Relaxed crystal structures

SiB4CP4 (R3m), relaxed in r2SCAN:
{"group": "R3m", "cell": {"a": 3.184, "c": 39.284}, "sites": [["Si", "3a", 0, 0, 0], ["P", "3a", 0, 0, 0.0584], ["B", "3a", "1/3", "2/3", 0.0751], ["P", "3a", "1/3", "2/3", 0.1252], ["B", "3a", "2/3", "1/3", 0.1419], ["P", "3a", "2/3", "1/3", 0.1919], ["B", "3a", 0, 0, 0.2086], ["P", "3a", 0, 0, 0.2585], ["B", "3a", "1/3", "2/3", 0.2764], ["C", "3a", "1/3", "2/3", 0.3195]]}

B9C2N9 (R3m), relaxed in r2SCAN:
{"group": "R3m", "cell": {"a": 2.55, "c": 124.999}, "sites": [["C", "3a", 0, 0, 0], ["N", "3a", 0, 0, 0.0124], ["B", "3a", "1/3", "2/3", 0.0166], ["N", "3a", "1/3", "2/3", 0.029], ["B", "3a", "2/3", "1/3", 0.0333], ["N", "3a", "2/3", "1/3", 0.0457], ["B", "3a", 0, 0, 0.0499], ["N", "3a", 0, 0, 0.0623], ["B", "3a", "1/3", "2/3", 0.0666], ["N", "3a", "1/3", "2/3", 0.079], ["B", "3a", "2/3", "1/3", 0.0832], ["N", "3a", "2/3", "1/3", 0.0956], ["B", "3a", 0, 0, 0.0999], ["N", "3a", 0, 0, 0.1123], ["B", "3a", "1/3", "2/3", 0.1165], ["N", "3a", "1/3", "2/3", 0.129], ["B", "3a", "2/3", "1/3", 0.1332], ["N", "3a", "2/3", "1/3", 0.1456], ["B", "3a", 0, 0, 0.1498], ["N", "3a", 0, 0, 0.1623], ["B", "3a", "1/3", "2/3", 0.1665], ["N", "3a", "1/3", "2/3", 0.1789], ["B", "3a", "2/3", "1/3", 0.1832], ["N", "3a", "2/3", "1/3", 0.1956], ["B", "3a", 0, 0, 0.1998], ["N", "3a", 0, 0, 0.2122], ["B", "3a", "1/3", "2/3", 0.2165], ["N", "3a", "1/3", "2/3", 0.2289], ["B", "3a", "2/3", "1/3", 0.2331], ["N", "3a", "2/3", "1/3", 0.2456], ["B", "3a", 0, 0, 0.2498], ["N", "3a", 0, 0, 0.2622], ["B", "3a", "1/3", "2/3", 0.2664], ["N", "3a", "1/3", "2/3", 0.2789], ["B", "3a", "2/3", "1/3", 0.2831], ["N", "3a", "2/3", "1/3", 0.2955], ["B", "3a", 0, 0, 0.2997], ["C", "3a", 0, 0, 0.3129], ["C", "3a", "1/3", "2/3", 0.3169], ["C", "3a", "1/3", "2/3", 0.3294]]}

B9C2N9 (R3m), relaxed in PBEsol:
{"group": "R3m", "cell": {"a": 2.546, "c": 124.862}, "sites": [["C", "3a", 0, 0, 0], ["N", "3a", 0, 0, 0.0124], ["B", "3a", "1/3", "2/3", 0.0165], ["N", "3a", "1/3", "2/3", 0.029], ["B", "3a", "2/3", "1/3", 0.0332], ["N", "3a", "2/3", "1/3", 0.0456], ["B", "3a", 0, 0, 0.0499], ["N", "3a", 0, 0, 0.0623], ["B", "3a", "1/3", "2/3", 0.0665], ["N", "3a", "1/3", "2/3", 0.079], ["B", "3a", "2/3", "1/3", 0.0832], ["N", "3a", "2/3", "1/3", 0.0956], ["B", "3a", 0, 0, 0.0999], ["N", "3a", 0, 0, 0.1123], ["B", "3a", "1/3", "2/3", 0.1165], ["N", "3a", "1/3", "2/3", 0.1289], ["B", "3a", "2/3", "1/3", 0.1332], ["N", "3a", "2/3", "1/3", 0.1456], ["B", "3a", 0, 0, 0.1498], ["N", "3a", 0, 0, 0.1623], ["B", "3a", "1/3", "2/3", 0.1665], ["N", "3a", "1/3", "2/3", 0.1789], ["B", "3a", "2/3", "1/3", 0.1832], ["N", "3a", "2/3", "1/3", 0.1956], ["B", "3a", 0, 0, 0.1998], ["N", "3a", 0, 0, 0.2123], ["B", "3a", "1/3", "2/3", 0.2165], ["N", "3a", "1/3", "2/3", 0.2289], ["B", "3a", "2/3", "1/3", 0.2331], ["N", "3a", "2/3", "1/3", 0.2456], ["B", "3a", 0, 0, 0.2498], ["N", "3a", 0, 0, 0.2622], ["B", "3a", "1/3", "2/3", 0.2665], ["N", "3a", "1/3", "2/3", 0.2789], ["B", "3a", "2/3", "1/3", 0.2831], ["N", "3a", "2/3", "1/3", 0.2956], ["B", "3a", 0, 0, 0.2998], ["C", "3a", 0, 0, 0.3129], ["C", "3a", "1/3", "2/3", 0.3169], ["C", "3a", "1/3", "2/3", 0.3294]]}

ZnB12C2 (Imma), relaxed in r2SCAN:
{"group": "Imma", "cell": {"a": 5.622, "b": 9.729, "c": 7.917}, "sites": [["Zn", "4e", 0, 0.25, 0.6483], ["B", "8h", 0, 0.1667, -0.0162], ["B", "8h", 0, 0.0922, 0.1828], ["B", "16j", 0.1608, 0.0666, -0.1601], ["B", "16j", 0.2608, 0.0852, 0.0523], ["C", "8h", 0, 0.1616, 0.3725]]}

MgZnB24C4 (Imm2), relaxed in r2SCAN:
{"group": "Imm2", "cell": {"a": 5.613, "b": 9.766, "c": 7.915}, "sites": [["Mg", "2a", 0, 0, 0.6389], ["Zn", "2b", 0, 0.5, 0.3511], ["B", "4d", 0, 0.0832, -0.0186], ["B", "4d", 0, 0.417, 0.018], ["B", "4d", 0, 0.1573, 0.1824], ["B", "4d", 0, 0.3432, -0.182], ["B", "8e", 0.1615, 0.185, -0.1596], ["B", "8e", 0.1607, 0.3155, 0.1609], ["B", "8e", 0.2606, 0.1647, 0.0521], ["B", "8e", 0.2606, 0.3349, -0.0521], ["C", "4d", 0, 0.0881, 0.3713], ["C", "4d", 0, 0.4117, -0.3724]]}

MgCdB24C4 (Imm2), relaxed in r2SCAN:
{"group": "Imm2", "cell": {"a": 5.62, "b": 9.852, "c": 7.977}, "sites": [["Mg", "2a", 0, 0, 0.6354], ["Cd", "2b", 0, 0.5, 0.3453], ["B", "4d", 0, 0.0831, -0.0197], ["B", "4d", 0, 0.4167, 0.0188], ["B", "4d", 0, 0.1567, 0.1815], ["B", "4d", 0, 0.3435, -0.1802], ["B", "8e", 0.1603, 0.1867, -0.1598], ["B", "8e", 0.1632, 0.3128, 0.1592], ["B", "8e", 0.2606, 0.1646, 0.0532], ["B", "8e", 0.2608, 0.3347, -0.0519], ["C", "4d", 0, 0.0886, 0.3706], ["C", "4d", 0, 0.4112, -0.3678]]}

YbMgB24C4 (Imm2), relaxed in r2SCAN:
{"group": "Imm2", "cell": {"a": 5.599, "b": 9.916, "c": 7.979}, "sites": [["Mg", "2a", 0, 0, 0.6345], ["Yb", "2b", 0, 0.5, 0.3561], ["B", "4d", 0, 0.0829, -0.0229], ["B", "4d", 0, 0.4168, 0.0238], ["B", "4d", 0, 0.1551, 0.1806], ["B", "4d", 0, 0.3443, -0.1785], ["B", "8e", 0.1607, 0.1885, -0.1604], ["B", "8e", 0.1638, 0.311, 0.1592], ["B", "8e", 0.2605, 0.1652, 0.0535], ["B", "8e", 0.2608, 0.3349, -0.0513], ["C", "4d", 0, 0.0884, 0.3705], ["C", "4d", 0, 0.4113, -0.3653]]}

YbMgB24C4 (Imm2), relaxed in r2SCANh:
{"group": "Imm2", "cell": {"a": 5.59, "b": 9.903, "c": 7.97}, "sites": [["Mg", "2a", 0, 0, 0.6345], ["Yb", "2b", 0, 0.5, 0.3556], ["B", "4d", 0, 0.083, -0.0229], ["B", "4d", 0, 0.4167, 0.0237], ["B", "4d", 0, 0.155, 0.1807], ["B", "4d", 0, 0.3444, -0.1784], ["B", "8e", 0.1605, 0.1887, -0.1604], ["B", "8e", 0.1638, 0.3107, 0.1591], ["B", "8e", 0.2606, 0.1651, 0.0536], ["B", "8e", 0.261, 0.3349, -0.0513], ["C", "4d", 0, 0.0881, 0.3706], ["C", "4d", 0, 0.4117, -0.365]]}

MgMnB24C4 (Imm2), relaxed in r2SCAN:
{"group": "Imm2", "cell": {"a": 5.605, "b": 9.807, "c": 7.919}, "sites": [["Mg", "2a", 0, 0, 0.6387], ["Mn", "2b", 0, 0.5, 0.3555], ["B", "4d", 0, 0.083, -0.0206], ["B", "4d", 0, 0.417, 0.0205], ["B", "4d", 0, 0.1562, 0.1814], ["B", "4d", 0, 0.3437, -0.1812], ["B", "8e", 0.1614, 0.1861, -0.1604], ["B", "8e", 0.1615, 0.3139, 0.1604], ["B", "8e", 0.2606, 0.1647, 0.0518], ["B", "8e", 0.2605, 0.335, -0.0519], ["C", "4d", 0, 0.0881, 0.3711], ["C", "4d", 0, 0.4122, -0.3709]]}
